Relaxed structures from a DFT study of the etch step (*O)GeF3 + HCl(g) → *OH + GeClF3(g) (HCl breaking the last Ge-O back bond; once the site has reacted with 2 HF; Ge in place of the reacting Si atom; the site also has a dative bond to *OH) on α-cristobalite SiO2(101) with 4.9 single silanols per nm²

They can include metastable forms, forms that only their symmetry keeps from distorting, and reference structures, such as a clean host or a free molecule. Many lattices were held, and may come from another functional. Learned potentials proposed many of the starting structures, and made any amorphous part.

A slab (1 Cl, 3 F, 1 Ge, 18 H, 63 O and 31 Si atoms), relaxed in r2SCAN+rVV10 with the first 40 atoms held:
117
Lattice="12.8567 0 0 -2.0524 12.6918 0 0 0 25" pbc="T T F"
H 7.08 2.814 6
H 3.353 5.987 6
H -0.375 9.16 6
H 8.755 12.333 6
H 1.73 0.184 6.474
H 10.859 3.357 6.474
H 7.132 6.53 6.474
H 3.405 9.703 6.474
O 5.86 1.102 7.332
O 2.133 4.275 7.332
O 11.262 7.448 7.332
O 7.535 10.621 7.332
Si 6.589 2.542 7.355
Si 2.862 5.715 7.355
Si -0.866 8.888 7.355
Si 8.264 12.061 7.355
Si 2.254 0.295 7.843
O 9.267 0.518 7.774
Si 11.383 3.467 7.843
O 5.539 3.691 7.774
Si 7.656 6.64 7.843
O 1.812 6.864 7.774
Si 3.929 9.813 7.843
O 10.941 10.037 7.774
O 0 2.816 7.898
O 9.129 5.989 7.898
O 5.402 9.162 7.898
O 1.675 12.335 7.898
Si 5.232 0.017 8.345
O 2.383 1.84 8.29
Si 1.505 3.19 8.345
O 11.512 5.013 8.29
Si 10.634 6.363 8.345
O 7.785 8.186 8.29
Si 6.907 9.536 8.345
O 4.058 11.358 8.29
O 7.806 2.577 8.414
O 4.078 5.75 8.414
O 0.351 8.923 8.414
O 9.481 12.096 8.414
Si 9.114 1.722 8.841
Si 1.649 8.061 8.845
Si 10.776 11.239 8.845
O 10.406 2.688 8.862
Si 5.378 4.893 8.851
O 6.682 5.845 8.866
O 2.948 9.021 8.87
O -0.772 12.188 8.866
O 1.534 3.866 9.804
O 10.647 7.022 9.819
O 6.911 10.148 9.836
O 5.257 0.587 9.882
O 8.989 1.118 10.325
O 5.175 4.303 10.339
O 1.426 7.442 10.321
O 10.546 10.664 10.336
O 1.609 11.635 11.135
O 0.154 2.146 11.202
Si 0.873 3.596 11.242
Si 4.477 0.348 11.276
O 9.173 5.418 11.265
Si 9.985 6.82 11.275
O 5.457 8.462 11.253
Si 6.213 9.901 11.278
O 3.492 1.601 11.556
O -0.188 4.761 11.587
O 8.998 8.042 11.62
O 5.114 11.033 11.627
Si 9.489 1.397 11.835
Si 1.925 7.614 11.848
Si 5.681 4.476 11.867
Si 11.017 10.863 11.865
H 5.478 11.906 11.882
O 7.163 3.862 12.049
O 10.95 0.777 12.133
O 9.611 2.979 12.146
O 3.398 7.014 12.062
O -0.406 10.127 12.079
O 2.008 9.198 12.204
Si 1.132 10.536 12.207
O -1.592 12.418 12.229
Si 8.69 4.293 12.319
O 5.779 6.03 12.286
Si 12.505 1.122 12.359
O 2.043 3.65 12.355
O 11.163 6.791 12.382
Si 4.94 7.405 12.371
O 7.375 9.937 12.401
O 5.439 0.257 12.602
O 8.361 0.616 12.675
Si 3.328 2.739 12.718
Si -0.408 5.883 12.739
O 4.657 3.647 12.805
O 0.89 6.851 12.826
Si 8.719 9.136 12.794
O 9.964 10.172 12.859
H 8.237 0.624 13.633
O 1.416 11.34 13.648
O -0.096 1.804 13.814
O 8.807 4.856 13.849
O 5.193 7.985 13.864
H 0.824 1.804 14.129
O 2.913 2.08 14.143
H 4.784 8.828 14.099
Ge 3.445 12.107 14.112
H 9.687 5.091 14.177
O -0.774 5.167 14.152
O 8.578 8.453 14.249
H -0.427 4.281 14.311
F 3.687 10.412 14.344
H 7.707 8.106 14.475
H 1.036 10.971 14.455
H 3.541 1.569 14.671
F 4.988 12.547 14.76
H 7.75 3.859 14.965
F 4.562 0.17 15.36
Cl 7.01 2.969 15.561

A slab (1 Cl, 3 F, 1 Ge, 18 H, 63 O and 31 Si atoms), relaxed in r2SCAN+rVV10 with the first 40 atoms held:
117
Lattice="12.8567 0 0 -2.0524 12.6918 0 0 0 25" pbc="T T F"
H 7.08 2.814 6
H 3.353 5.987 6
H -0.375 9.16 6
H 8.755 12.333 6
H 1.73 0.184 6.474
H 10.859 3.357 6.474
H 7.132 6.53 6.474
H 3.405 9.703 6.474
O 5.86 1.102 7.332
O 2.133 4.275 7.332
O 11.262 7.448 7.332
O 7.535 10.621 7.332
Si 6.589 2.542 7.355
Si 2.862 5.715 7.355
Si -0.866 8.888 7.355
Si 8.264 12.061 7.355
Si 2.254 0.295 7.843
O 9.267 0.518 7.774
Si 11.383 3.467 7.843
O 5.539 3.691 7.774
Si 7.656 6.64 7.843
O 1.812 6.864 7.774
Si 3.929 9.813 7.843
O 10.941 10.037 7.774
O 0 2.816 7.898
O 9.129 5.989 7.898
O 5.402 9.162 7.898
O 1.675 12.335 7.898
Si 5.232 0.017 8.345
O 2.383 1.84 8.29
Si 1.505 3.19 8.345
O 11.512 5.013 8.29
Si 10.634 6.363 8.345
O 7.785 8.186 8.29
Si 6.907 9.536 8.345
O 4.058 11.358 8.29
O 7.806 2.577 8.414
O 4.078 5.75 8.414
O 0.351 8.923 8.414
O 9.481 12.096 8.414
Si 9.11 1.719 8.848
Si 5.377 4.898 8.848
Si 10.776 11.237 8.845
O 10.41 2.675 8.869
O 6.685 5.841 8.867
Si 1.647 8.065 8.854
O 2.95 9.022 8.865
O -0.769 12.187 8.867
O 1.555 3.874 9.801
O 10.64 6.99 9.831
O 6.993 10.143 9.826
O 5.229 0.584 9.884
O 5.166 4.325 10.344
O 1.425 7.491 10.344
O 10.531 10.658 10.323
O 8.936 1.138 10.352
O 0.253 2.105 11.184
Si 0.902 3.586 11.24
O 5.551 8.447 11.234
Si 4.57 0.409 11.341
O 9.22 5.332 11.286
Si 10.005 6.754 11.297
Si 6.306 9.885 11.266
O 5.2 11.025 11.54
O 3.536 1.609 11.633
O -0.197 4.707 11.591
O 1.911 11.66 11.598
O 8.999 7.958 11.659
Si 9.556 1.343 11.833
O -0.259 10.135 11.845
Si -1.724 10.81 11.815
Si 5.693 4.507 11.864
Si 1.957 7.614 11.869
H 5.578 11.857 11.871
O 11.034 0.751 12.03
O 7.153 3.816 12.007
O 3.443 6.99 11.968
O 9.571 2.899 12.235
O -1.518 12.37 12.206
Si 12.59 1.069 12.32
O 5.821 6.045 12.315
Si 4.959 7.418 12.34
H 6.232 1.581 12.426
O 2.064 3.674 12.362
Si 8.681 4.248 12.364
O 11.197 6.75 12.388
O 2.078 9.152 12.356
O 7.474 9.946 12.389
O 5.804 0.706 12.51
Si 1.183 10.491 12.486
Si -0.373 5.842 12.747
O 8.574 0.434 12.789
Si 3.336 2.776 12.766
O 4.681 3.67 12.814
O 0.945 6.777 12.812
Si 8.809 9.113 12.794
O 10.104 10.086 12.821
H 8.991 0.028 13.561
O -0.078 1.748 13.786
O 5.123 8.045 13.828
F 3.716 11.221 13.809
O 8.726 4.84 13.866
H 4.734 8.913 13.991
O 0.895 10.974 13.994
H 0.813 1.7 14.167
O 2.943 2.137 14.2
O -0.718 5.133 14.165
H 9.581 5.095 14.234
H -0.368 4.249 14.325
O 8.666 8.496 14.278
Ge 6.233 0.11 14.4
H 7.82 8.098 14.507
H 1.623 11.275 14.547
H 3.554 1.576 14.698
Cl 6.82 2.14 14.82
F 5.561 12.1 15.189
F 4.709 0.221 15.276

A slab (1 Cl, 3 F, 1 Ge, 18 H, 63 O and 31 Si atoms), relaxed in r2SCAN+rVV10 with the first 40 atoms held:
117
Lattice="12.8567 0 0 -2.0524 12.6918 0 0 0 25" pbc="T T F"
H 7.08 2.814 6
H 3.353 5.987 6
H -0.375 9.16 6
H 8.755 12.333 6
H 1.73 0.184 6.474
H 10.859 3.357 6.474
H 7.132 6.53 6.474
H 3.405 9.703 6.474
O 5.86 1.102 7.332
O 2.133 4.275 7.332
O 11.262 7.448 7.332
O 7.535 10.621 7.332
Si 6.589 2.542 7.355
Si 2.862 5.715 7.355
Si -0.866 8.888 7.355
Si 8.264 12.061 7.355
Si 2.254 0.295 7.843
O 9.267 0.518 7.774
Si 11.383 3.467 7.843
O 5.539 3.691 7.774
Si 7.656 6.64 7.843
O 1.812 6.864 7.774
Si 3.929 9.813 7.843
O 10.941 10.037 7.774
O 0 2.816 7.898
O 9.129 5.989 7.898
O 5.402 9.162 7.898
O 1.675 12.335 7.898
Si 5.232 0.017 8.345
O 2.383 1.84 8.29
Si 1.505 3.19 8.345
O 11.512 5.013 8.29
Si 10.634 6.363 8.345
O 7.785 8.186 8.29
Si 6.907 9.536 8.345
O 4.058 11.358 8.29
O 7.806 2.577 8.414
O 4.078 5.75 8.414
O 0.351 8.923 8.414
O 9.481 12.096 8.414
Si 9.109 1.719 8.849
Si 5.377 4.898 8.847
Si 10.776 11.237 8.845
O 10.41 2.674 8.87
O 6.685 5.841 8.867
Si 1.647 8.065 8.854
O 2.95 9.022 8.865
O -0.769 12.188 8.866
O 1.554 3.875 9.8
O 10.635 6.991 9.832
O 6.999 10.146 9.824
O 5.23 0.59 9.881
O 5.164 4.325 10.343
O 1.429 7.493 10.345
O 10.537 10.657 10.324
O 8.931 1.138 10.354
O 0.244 2.116 11.186
Si 0.899 3.594 11.24
O 5.559 8.447 11.229
Si 4.577 0.423 11.341
O 9.223 5.334 11.295
Si 10.004 6.759 11.3
Si 6.307 9.889 11.261
O 5.193 11.023 11.521
O 3.534 1.618 11.627
O -0.195 4.721 11.59
O 1.921 11.673 11.602
O 8.997 7.962 11.663
Si 9.551 1.339 11.835
Si -1.72 10.817 11.817
Si 5.691 4.509 11.862
Si 1.962 7.622 11.87
O -0.253 10.148 11.855
H 5.559 11.856 11.858
O 11.031 0.751 12.027
O 7.151 3.817 12.003
O 3.448 6.999 11.973
O 9.561 2.894 12.239
O -1.519 12.378 12.203
Si 12.585 1.074 12.32
O 5.824 6.047 12.31
Si 4.967 7.422 12.337
H 6.229 1.616 12.409
O 2.061 3.68 12.363
Si 8.678 4.247 12.368
O 11.2 6.761 12.388
O 2.085 9.162 12.351
O 7.474 9.958 12.386
O 5.813 0.735 12.499
Si 1.193 10.503 12.488
Si -0.371 5.854 12.748
O 8.577 0.421 12.796
Si 3.333 2.781 12.763
O 4.677 3.676 12.814
O 0.949 6.788 12.815
Si 8.807 9.122 12.793
O 10.105 10.092 12.82
H 6.968 12.677 13.537
O -0.087 1.751 13.787
O 5.143 8.049 13.825
F 3.767 11.257 13.798
O 8.716 4.836 13.871
H 4.749 8.913 13.995
O 0.921 10.982 14
H 0.801 1.699 14.173
O 2.942 2.138 14.196
O -0.717 5.145 14.166
H 9.568 5.092 14.245
H -0.356 4.267 14.335
O 8.655 8.513 14.28
Ge 6.268 0.145 14.402
H 7.802 8.129 14.51
H 1.655 11.294 14.541
H 3.556 1.571 14.687
Cl 6.851 2.175 14.804
F 5.565 12.136 15.241
F 4.733 0.252 15.259

A slab (1 Cl, 3 F, 1 Ge, 18 H, 63 O and 31 Si atoms), relaxed in r2SCAN+rVV10 with the first 40 atoms held:
117
Lattice="12.8567 0 0 -2.0524 12.6918 0 0 0 25" pbc="T T F"
H 7.08 2.814 6
H 3.353 5.987 6
H -0.375 9.16 6
H 8.755 12.333 6
H 1.73 0.184 6.474
H 10.859 3.357 6.474
H 7.132 6.53 6.474
H 3.405 9.703 6.474
O 5.86 1.102 7.332
O 2.133 4.275 7.332
O 11.262 7.448 7.332
O 7.535 10.621 7.332
Si 6.589 2.542 7.355
Si 2.862 5.715 7.355
Si -0.866 8.888 7.355
Si 8.264 12.061 7.355
Si 2.254 0.295 7.843
O 9.267 0.518 7.774
Si 11.383 3.467 7.843
O 5.539 3.691 7.774
Si 7.656 6.64 7.843
O 1.812 6.864 7.774
Si 3.929 9.813 7.843
O 10.941 10.037 7.774
O 0 2.816 7.898
O 9.129 5.989 7.898
O 5.402 9.162 7.898
O 1.675 12.335 7.898
Si 5.232 0.017 8.345
O 2.383 1.84 8.29
Si 1.505 3.19 8.345
O 11.512 5.013 8.29
Si 10.634 6.363 8.345
O 7.785 8.186 8.29
Si 6.907 9.536 8.345
O 4.058 11.358 8.29
O 7.806 2.577 8.414
O 4.078 5.75 8.414
O 0.351 8.923 8.414
O 9.481 12.096 8.414
Si 9.11 1.723 8.839
Si 5.377 4.893 8.849
Si 1.648 8.065 8.85
Si 10.78 11.237 8.849
O 10.409 2.68 8.867
O 6.683 5.844 8.867
O 2.954 9.016 8.866
O -0.773 12.192 8.865
O 1.531 3.847 9.814
O 10.646 6.998 9.829
O 6.923 10.149 9.837
O 5.271 0.628 9.853
O 8.951 1.134 10.338
O 5.176 4.3 10.338
O 1.421 7.484 10.338
O 10.569 10.655 10.336
O 0.096 2.158 11.216
Si 0.857 3.589 11.25
O 5.572 8.373 11.241
Si 4.563 0.413 11.292
O 9.171 5.391 11.284
Si 9.994 6.79 11.288
Si 6.269 9.838 11.285
O 1.807 11.649 11.302
O 3.443 1.574 11.529
O -0.182 4.773 11.586
O 9.005 8.012 11.632
O 5.11 10.897 11.681
Si 9.491 1.394 11.834
Si 5.671 4.437 11.871
Si 1.946 7.646 11.859
Si -1.751 10.854 11.851
O 3.419 6.999 11.999
O -0.295 10.182 12.016
H 5.449 11.754 11.981
O 7.153 3.812 12.056
O 10.925 0.744 12.16
O 9.593 2.961 12.184
O -1.589 12.423 12.208
O 5.778 5.976 12.338
Si 4.954 7.361 12.348
O 2.086 9.2 12.284
Si 12.492 1.103 12.363
O 2.019 3.621 12.376
Si 8.672 4.284 12.353
O 11.169 6.772 12.398
O 7.442 9.942 12.396
Si 1.23 10.572 12.37
H 6.521 0.768 12.46
O 5.575 0.574 12.559
O 8.346 0.617 12.728
Si 3.304 2.694 12.699
Si -0.38 5.891 12.749
O 4.636 3.609 12.797
O 0.917 6.856 12.826
Si 8.791 9.134 12.791
O 10.055 10.139 12.843
H 8.572 0.304 13.612
O -0.122 1.771 13.828
O 5.159 7.975 13.844
O 8.757 4.848 13.872
O 1.267 11.195 13.869
H 4.765 8.835 14.019
H 0.794 1.738 14.149
O 2.92 2.023 14.134
H 9.622 5.128 14.198
O -0.713 5.167 14.166
H 2.104 11.539 14.194
H -0.36 4.281 14.308
O 8.649 8.482 14.264
H 3.478 1.321 14.486
H 7.818 8.036 14.457
F 5.414 12.36 15.245
Cl 6.869 2.735 15.329
F 4.837 0.307 15.574
Ge 6.426 0.823 15.968
F 6.566 0.614 17.645

A slab (1 Cl, 3 F, 1 Ge, 18 H, 63 O and 31 Si atoms), relaxed in r2SCAN+rVV10 with the first 40 atoms held:
117
Lattice="12.8567 0 0 -2.0524 12.6918 0 0 0 25" pbc="T T F"
H 7.08 2.814 6
H 3.353 5.987 6
H -0.375 9.16 6
H 8.755 12.333 6
H 1.73 0.184 6.474
H 10.859 3.357 6.474
H 7.132 6.53 6.474
H 3.405 9.703 6.474
O 5.86 1.102 7.332
O 2.133 4.275 7.332
O 11.262 7.448 7.332
O 7.535 10.621 7.332
Si 6.589 2.542 7.355
Si 2.862 5.715 7.355
Si -0.866 8.888 7.355
Si 8.264 12.061 7.355
Si 2.254 0.295 7.843
O 9.267 0.518 7.774
Si 11.383 3.467 7.843
O 5.539 3.691 7.774
Si 7.656 6.64 7.843
O 1.812 6.864 7.774
Si 3.929 9.813 7.843
O 10.941 10.037 7.774
O 0 2.816 7.898
O 9.129 5.989 7.898
O 5.402 9.162 7.898
O 1.675 12.335 7.898
Si 5.232 0.017 8.345
O 2.383 1.84 8.29
Si 1.505 3.19 8.345
O 11.512 5.013 8.29
Si 10.634 6.363 8.345
O 7.785 8.186 8.29
Si 6.907 9.536 8.345
O 4.058 11.358 8.29
O 7.806 2.577 8.414
O 4.078 5.75 8.414
O 0.351 8.923 8.414
O 9.481 12.096 8.414
Si 9.111 1.723 8.845
Si 5.377 4.896 8.846
Si 1.65 8.064 8.843
Si 10.776 11.238 8.849
O 10.409 2.682 8.863
O 6.683 5.843 8.868
O 2.95 9.022 8.867
O -0.774 12.189 8.865
O 1.498 3.852 9.815
O 10.68 7.002 9.822
O 6.93 10.152 9.831
O 5.268 0.587 9.878
O 8.948 1.155 10.338
O 5.163 4.319 10.342
O 1.44 7.46 10.324
O 10.552 10.662 10.343
O 1.563 11.671 11.12
O 9.197 5.366 11.244
O 5.484 8.445 11.225
Si 4.463 0.365 11.259
O 0.185 2.155 11.313
Si 0.876 3.619 11.283
Si 10.008 6.771 11.265
Si 6.217 9.898 11.263
O 3.487 1.644 11.482
O -0.169 4.791 11.649
O 8.998 7.992 11.564
O 5.108 11.017 11.59
Si 1.944 7.664 11.845
Si 9.456 1.372 11.857
Si 5.701 4.494 11.854
Si 11.01 10.837 11.88
H 5.46 11.88 11.894
O 7.17 3.869 12.039
O 10.929 0.744 12.054
O 3.41 7.04 12.063
O -0.396 10.139 12.1
O 2.056 9.254 12.175
Si 1.141 10.562 12.213
O 9.56 2.932 12.277
O 2.093 3.694 12.35
O 5.784 6.037 12.314
O -1.625 12.39 12.277
Si 12.459 1.096 12.398
Si 8.701 4.295 12.358
O 11.151 6.765 12.404
Si 4.951 7.424 12.365
O 7.381 9.915 12.39
O 5.395 0.295 12.601
O 8.372 0.518 12.686
Si 3.348 2.74 12.675
Si 8.707 9.069 12.742
O 4.69 3.651 12.822
Si -0.37 5.932 12.797
O 0.901 6.932 12.826
O 9.964 10.089 12.851
H 8.101 0.624 13.609
O 1.455 11.286 13.694
O 8.927 4.897 13.849
O 5.21 8.033 13.849
O 12.57 1.694 13.898
O 3.031 1.934 14.05
H 8.732 5.828 14.023
O 8.478 8.254 14.134
H 4.774 8.868 14.072
H 0.775 11.862 14.072
H 0.582 1.957 14.225
Ge 3.355 12.215 14.162
O -0.502 5.297 14.273
F 3.868 10.574 14.29
H 11.525 4.858 14.49
H 7.568 8.278 14.457
H 5.316 3.691 14.714
F 6.877 0.239 14.78
H 3.529 2.13 14.857
F 4.447 0.053 15.486
Cl 5.285 3.342 15.956

A slab (1 Cl, 3 F, 1 Ge, 18 H, 63 O and 31 Si atoms), relaxed in r2SCAN+rVV10 with the first 40 atoms held:
117
Lattice="12.8567 0 0 -2.0524 12.6918 0 0 0 25" pbc="T T F"
H 7.08 2.814 6
H 3.353 5.987 6
H -0.375 9.16 6
H 8.755 12.333 6
H 1.73 0.184 6.474
H 10.859 3.357 6.474
H 7.132 6.53 6.474
H 3.405 9.703 6.474
O 5.86 1.102 7.332
O 2.133 4.275 7.332
O 11.262 7.448 7.332
O 7.535 10.621 7.332
Si 6.589 2.542 7.355
Si 2.862 5.715 7.355
Si -0.866 8.888 7.355
Si 8.264 12.061 7.355
Si 2.254 0.295 7.843
O 9.267 0.518 7.774
Si 11.383 3.467 7.843
O 5.539 3.691 7.774
Si 7.656 6.64 7.843
O 1.812 6.864 7.774
Si 3.929 9.813 7.843
O 10.941 10.037 7.774
O 0 2.816 7.898
O 9.129 5.989 7.898
O 5.402 9.162 7.898
O 1.675 12.335 7.898
Si 5.232 0.017 8.345
O 2.383 1.84 8.29
Si 1.505 3.19 8.345
O 11.512 5.013 8.29
Si 10.634 6.363 8.345
O 7.785 8.186 8.29
Si 6.907 9.536 8.345
O 4.058 11.358 8.29
O 7.806 2.577 8.414
O 4.078 5.75 8.414
O 0.351 8.923 8.414
O 9.481 12.096 8.414
Si 9.112 1.725 8.845
Si 5.373 4.892 8.84
Si 1.652 8.062 8.844
Si 10.776 11.238 8.849
O 10.41 2.683 8.863
O 6.682 5.838 8.87
O 2.948 9.026 8.867
O -0.773 12.189 8.865
O 1.51 3.878 9.799
O 10.681 6.993 9.83
O 6.922 10.147 9.835
O 5.258 0.601 9.876
O 8.963 1.167 10.345
O 5.123 4.268 10.311
O 1.466 7.438 10.32
O 10.558 10.659 10.341
O 1.589 11.684 11.148
Si 4.477 0.381 11.27
O 0.237 2.149 11.274
Si 0.896 3.627 11.263
O 9.238 5.337 11.256
Si 10.03 6.751 11.284
O 5.513 8.436 11.256
Si 6.231 9.892 11.282
O 3.499 1.644 11.544
O -0.178 4.771 11.636
O 9.012 7.961 11.603
O 5.126 11.017 11.619
Si 5.695 4.455 11.805
Si 1.97 7.65 11.843
Si 9.485 1.383 11.859
O 7.161 3.801 11.943
Si 11.029 10.839 11.876
H 5.497 11.882 11.893
O 10.969 0.788 12.058
O 3.431 7.03 12.088
O -0.381 10.126 12.086
O 5.811 6.001 12.213
O 2.061 9.241 12.152
Si 1.155 10.555 12.208
O 9.559 2.938 12.312
O 2.114 3.745 12.321
Si 8.659 4.282 12.332
O -1.606 12.392 12.26
Si 12.51 1.11 12.379
O 11.173 6.745 12.426
Si 4.981 7.387 12.374
O 7.412 9.92 12.392
O 5.443 0.312 12.591
O 8.419 0.505 12.688
Si 3.332 2.77 12.708
O 4.712 3.638 12.828
Si -0.341 5.909 12.793
O 0.909 6.932 12.817
Si 8.728 9.069 12.755
O 9.981 10.099 12.85
H 8.195 0.587 13.625
O 1.448 11.327 13.662
O 8.72 5.032 13.776
O -0.19 1.755 13.859
O 5.144 7.952 13.875
O 2.898 2.146 14.135
Ge 3.442 12.237 14.142
H 0.713 1.892 14.184
H 6.028 8.178 14.189
O 8.419 8.33 14.169
O -0.425 5.257 14.266
H 8.782 7.443 14.288
H 11.941 4.437 14.375
H 5.594 3.609 14.475
H 8.157 4.659 14.472
F 3.798 10.603 14.46
H 1.166 10.868 14.464
H 3.456 1.534 14.639
F 6.959 0.226 14.79
F 4.469 0.279 15.338
Cl 6.364 3.562 15.523

A slab (1 Cl, 3 F, 1 Ge, 18 H, 63 O and 31 Si atoms), relaxed in r2SCAN+rVV10 with the first 40 atoms held:
117
Lattice="12.8567 0 0 -2.0524 12.6918 0 0 0 25" pbc="T T F"
H 7.08 2.814 6
H 3.353 5.987 6
H -0.375 9.16 6
H 8.755 12.333 6
H 1.73 0.184 6.474
H 10.859 3.357 6.474
H 7.132 6.53 6.474
H 3.405 9.703 6.474
O 5.86 1.102 7.332
O 2.133 4.275 7.332
O 11.262 7.448 7.332
O 7.535 10.621 7.332
Si 6.589 2.542 7.355
Si 2.862 5.715 7.355
Si -0.866 8.888 7.355
Si 8.264 12.061 7.355
Si 2.254 0.295 7.843
O 9.267 0.518 7.774
Si 11.383 3.467 7.843
O 5.539 3.691 7.774
Si 7.656 6.64 7.843
O 1.812 6.864 7.774
Si 3.929 9.813 7.843
O 10.941 10.037 7.774
O 0 2.816 7.898
O 9.129 5.989 7.898
O 5.402 9.162 7.898
O 1.675 12.335 7.898
Si 5.232 0.017 8.345
O 2.383 1.84 8.29
Si 1.505 3.19 8.345
O 11.512 5.013 8.29
Si 10.634 6.363 8.345
O 7.785 8.186 8.29
Si 6.907 9.536 8.345
O 4.058 11.358 8.29
O 7.806 2.577 8.414
O 4.078 5.75 8.414
O 0.351 8.923 8.414
O 9.481 12.096 8.414
Si 9.114 1.724 8.844
Si 5.378 4.893 8.846
Si 1.65 8.061 8.848
Si 10.776 11.238 8.849
O 10.409 2.685 8.861
O 6.68 5.845 8.866
O 2.948 9.023 8.868
O -0.773 12.189 8.866
O 1.525 3.878 9.798
O 10.665 7.024 9.815
O 6.909 10.144 9.837
O 5.24 0.595 9.88
O 8.979 1.157 10.341
O 5.185 4.276 10.329
O 1.438 7.446 10.326
O 10.546 10.665 10.341
O 0.182 2.15 11.221
Si 0.863 3.619 11.236
O 9.158 5.385 11.19
Si 9.963 6.791 11.243
O 1.575 11.687 11.179
Si 4.456 0.392 11.277
O 5.426 8.5 11.273
Si 6.189 9.934 11.278
O 3.479 1.665 11.533
O -0.214 4.772 11.573
O 8.959 8.007 11.567
O 5.111 11.09 11.585
Si 5.686 4.51 11.847
Si 9.474 1.424 11.857
Si 1.909 7.642 11.862
Si 10.996 10.853 11.881
H 5.484 11.95 11.872
O 10.944 0.816 12.127
O 7.156 3.904 12.111
O 3.373 7.035 12.115
O -0.418 10.144 12.108
O 9.579 2.994 12.232
O 5.769 6.069 12.21
O 1.991 9.227 12.199
Si 1.121 10.567 12.244
O 2.042 3.724 12.339
Si 8.692 4.34 12.344
O -1.636 12.409 12.26
Si 12.499 1.134 12.371
O 11.111 6.776 12.384
Si 4.916 7.437 12.388
O 7.362 9.951 12.397
O 5.415 0.355 12.606
O 8.372 0.599 12.688
Si 3.307 2.79 12.7
Si -0.435 5.893 12.729
Si 8.68 9.093 12.744
O 4.653 3.697 12.817
O 0.845 6.88 12.815
O 9.933 10.121 12.846
H 8.166 0.676 13.63
O 1.411 11.345 13.688
O -0.104 1.825 13.823
O 8.898 5.051 13.795
O 5.064 8 13.89
H 0.817 1.83 14.133
O 2.884 2.149 14.127
O -0.786 5.166 14.142
O 8.383 8.33 14.146
H 9.788 4.988 14.171
H 8.643 7.403 14.224
H 5.941 8.234 14.215
Ge 3.439 12.299 14.163
H -0.399 4.298 14.309
F 3.794 10.657 14.442
H 1.152 10.887 14.496
H 5.428 3.671 14.625
H 3.479 1.612 14.672
F 6.957 0.279 14.807
F 4.452 0.298 15.364
Cl 5.984 3.426 15.762

A slab (1 Cl, 3 F, 1 Ge, 18 H, 63 O and 31 Si atoms), relaxed in r2SCAN+rVV10 with the first 40 atoms held:
117
Lattice="12.8567 0 0 -2.0524 12.6918 0 0 0 25" pbc="T T F"
H 7.08 2.814 6
H 3.353 5.987 6
H -0.375 9.16 6
H 8.755 12.333 6
H 1.73 0.184 6.474
H 10.859 3.357 6.474
H 7.132 6.53 6.474
H 3.405 9.703 6.474
O 5.86 1.102 7.332
O 2.133 4.275 7.332
O 11.262 7.448 7.332
O 7.535 10.621 7.332
Si 6.589 2.542 7.355
Si 2.862 5.715 7.355
Si -0.866 8.888 7.355
Si 8.264 12.061 7.355
Si 2.254 0.295 7.843
O 9.267 0.518 7.774
Si 11.383 3.467 7.843
O 5.539 3.691 7.774
Si 7.656 6.64 7.843
O 1.812 6.864 7.774
Si 3.929 9.813 7.843
O 10.941 10.037 7.774
O 0 2.816 7.898
O 9.129 5.989 7.898
O 5.402 9.162 7.898
O 1.675 12.335 7.898
Si 5.232 0.017 8.345
O 2.383 1.84 8.29
Si 1.505 3.19 8.345
O 11.512 5.013 8.29
Si 10.634 6.363 8.345
O 7.785 8.186 8.29
Si 6.907 9.536 8.345
O 4.058 11.358 8.29
O 7.806 2.577 8.414
O 4.078 5.75 8.414
O 0.351 8.923 8.414
O 9.481 12.096 8.414
Si 9.113 1.722 8.845
Si 5.378 4.895 8.846
Si 1.648 8.062 8.843
Si 10.778 11.24 8.846
O 10.408 2.684 8.862
O 6.683 5.844 8.868
O 2.948 9.02 8.869
O -0.772 12.191 8.865
O 1.537 3.872 9.801
O 10.636 7.004 9.828
O 6.93 10.147 9.833
O 5.254 0.59 9.88
O 8.97 1.133 10.334
O 5.168 4.308 10.339
O 1.41 7.445 10.316
O 10.574 10.664 10.34
O 1.6 11.647 11.142
O 0.154 2.153 11.196
Si 0.869 3.605 11.236
O 5.454 8.46 11.224
Si 4.461 0.365 11.269
O 9.179 5.386 11.29
Si 9.979 6.796 11.288
Si 6.211 9.901 11.266
O 3.467 1.63 11.503
O -0.191 4.768 11.581
O 8.991 8.021 11.63
O 5.105 11.031 11.579
Si 1.92 7.617 11.838
Si 9.463 1.385 11.854
Si 5.684 4.497 11.857
Si 11.023 10.871 11.875
H 5.461 11.888 11.892
O 3.391 7.005 12.027
O 10.941 0.779 12.102
O 7.146 3.865 12.073
O -0.396 10.152 12.131
O 9.565 2.954 12.223
O 2.02 9.201 12.193
Si 1.15 10.543 12.222
O -1.599 12.43 12.24
Si 12.488 1.13 12.345
O 2.043 3.661 12.35
O 5.769 6.044 12.294
Si 4.924 7.422 12.35
Si 8.675 4.295 12.38
O 11.162 6.783 12.393
O 7.361 9.917 12.402
O 5.397 0.315 12.608
O 8.38 0.538 12.694
Si 3.326 2.74 12.684
Si -0.403 5.882 12.745
O 4.654 3.669 12.816
O 0.889 6.86 12.824
Si 8.715 9.13 12.791
O 9.953 10.177 12.846
H 8.086 0.683 13.605
O 1.486 11.324 13.662
O -0.126 1.826 13.8
O 5.145 8.016 13.841
O 8.755 4.883 13.885
H 4.797 8.896 14.042
H 0.779 1.778 14.142
O 3.01 1.977 14.083
H 9.619 5.125 14.24
O -0.718 5.15 14.159
Ge 3.358 12.26 14.177
H -0.453 4.227 14.252
O 8.603 8.469 14.26
F 3.93 10.639 14.328
H 7.767 8.043 14.479
H 1.005 11.109 14.47
F 6.84 0.367 14.787
H 5.348 3.745 14.796
H 3.533 2.174 14.875
F 2.388 12.682 15.535
Cl 5.22 3.342 16.013
